Relaxed structures from a DFT study of these cases:
- the sublimation Al2(dmae)2Cl4(s) → Al2(dmae)2Cl4(g); molecular crystal, 2 formula units per primitive cell, hypothetical packing copied from the Ga analogue
- the sublimation 1/2 Al2(dmae)2Cl4(s) → AlC4Cl2H10NO(g); molecular crystal, 2 formula units per primitive cell, hypothetical packing copied from the Ga analogue
- gaseous Al2(dmae)2Cl4 in the saturated vapor over solid Al2(dmae)2Cl4; molecular crystal, 2 formula units per primitive cell, hypothetical packing copied from the Ga analogue
- gaseous AlC4Cl2H10NO in the saturated vapor over solid Al2(dmae)2Cl4; molecular crystal, 2 formula units per primitive cell, hypothetical packing copied from the Ga analogue
- gaseous AlC4Cl2H10NO, the monomer of Al2(dmae)2Cl4; 2 formula units per primitive cell, hypothetical packing copied from the Ga analogue

They can include metastable forms, forms that only their symmetry keeps from distorting, and reference structures, such as a clean host or a free molecule. Many lattices were held, and may come from another functional.

The crystal (AlC4Cl2H10NO), relaxed in rev-vdW-DF2 with the lattice free:
{"group": "P2_1/c", "cell": {"a": 6.882, "b": 10.19, "c": 13.228, "beta": 117.49}, "sites": [["Al", "4e", 0.0935, 0.1255, 0.5574], ["C", "4e", 0.0103, 0.1752, 0.8797], ["C", "4e", 0.1681, 0.0574, 0.368], ["C", "4e", 0.3154, 0.174, 0.4268], ["C", "4e", 0.3502, 0.1391, 0.0504], ["Cl", "4e", 0.1063, 0.7267, 0.4119], ["Cl", "4e", 0.399, 0.0898, 0.7125], ["H", "4e", 0.0364, 0.0835, 0.283], ["H", "4e", 0.0637, 0.6064, 0.5843], ["H", "4e", 0.068, 0.1223, 0.826], ["H", "4e", 0.1143, 0.7474, 0.6728], ["H", "4e", 0.264, 0.5237, 0.8581], ["H", "4e", 0.2662, 0.0841, 0.0902], ["H", "4e", 0.3561, 0.2306, 0.3679], ["H", "4e", 0.3961, 0.0715, 0.9999], ["H", "4e", 0.4692, 0.1411, 0.499], ["H", "4e", 0.4978, 0.1852, 0.117], ["N", "4e", 0.2001, 0.2414, 0.9748], ["O", "4e", 0.0738, 0.018, 0.4398]]}

A free molecule (2 Al, 8 C, 4 Cl, 20 H, 2 N and 2 O atoms), relaxed in rev-vdW-DF2:
38
pbc="F F F"
H -1.665 -1.66 -2.1
H -1.575 0.029 -2.677
H 1.665 1.66 2.1
H 1.575 -0.029 2.677
H 1.498 -3.668 -1.237
H -0.176 -3.071 -1.206
H 0.497 -3.742 -2.733
H 2.876 -0.964 -3.219
H 3.251 -2.395 -2.219
H 2.404 -2.607 -3.792
H -1.498 3.668 1.237
H 0.176 3.071 1.206
H -0.497 3.742 2.733
H -2.876 0.964 3.219
H -3.251 2.395 2.219
H -2.404 2.607 3.792
H 0.703 -0.191 -3.422
H -0.03 -1.745 -3.942
H -0.703 0.191 3.422
H 0.03 1.745 3.942
Cl 2.469 1.059 -1.376
Cl 2.425 -1.941 0.693
Cl -2.469 -1.059 1.376
Cl -2.425 1.941 -0.693
O -0.507 -0.389 -0.948
O 0.507 0.389 0.948
C -0.996 -0.791 -2.224
C 0.996 0.791 2.224
C 0.728 -3.158 -1.824
C 2.52 -1.954 -2.909
C -0.728 3.158 1.824
C -2.52 1.954 2.909
C 0.232 -1.12 -3.069
C -0.232 1.12 3.069
N 1.227 -1.81 -2.203
N -1.227 1.81 2.203
Al 1.288 -0.528 -0.501
Al -1.288 0.528 0.501

A free molecule (1 Al, 4 C, 2 Cl, 10 H, 1 N and 1 O atoms), relaxed in rev-vdW-DF2:
19
pbc="F F F"
H 0.553 -1.818 -1.668
H -1.125 -2.364 -1.45
H 2.007 1.184 0.292
H 1.874 -0.272 -0.721
H 1.306 1.308 -1.363
H -1.571 1.517 0.935
H 0.049 2.188 1.269
H -0.669 2.379 -0.365
H -1.844 -0.289 -0.484
H -0.81 0.227 -1.858
Cl -1.584 -0.726 2.76
Cl 1.97 -0.827 2.566
O 0.006 -2.239 0.29
C -0.324 -1.754 -0.994
C 1.391 0.678 -0.461
C -0.58 1.709 0.507
C -0.819 -0.302 -0.888
N 0.04 0.424 0.105
Al 0.129 -1.022 1.529
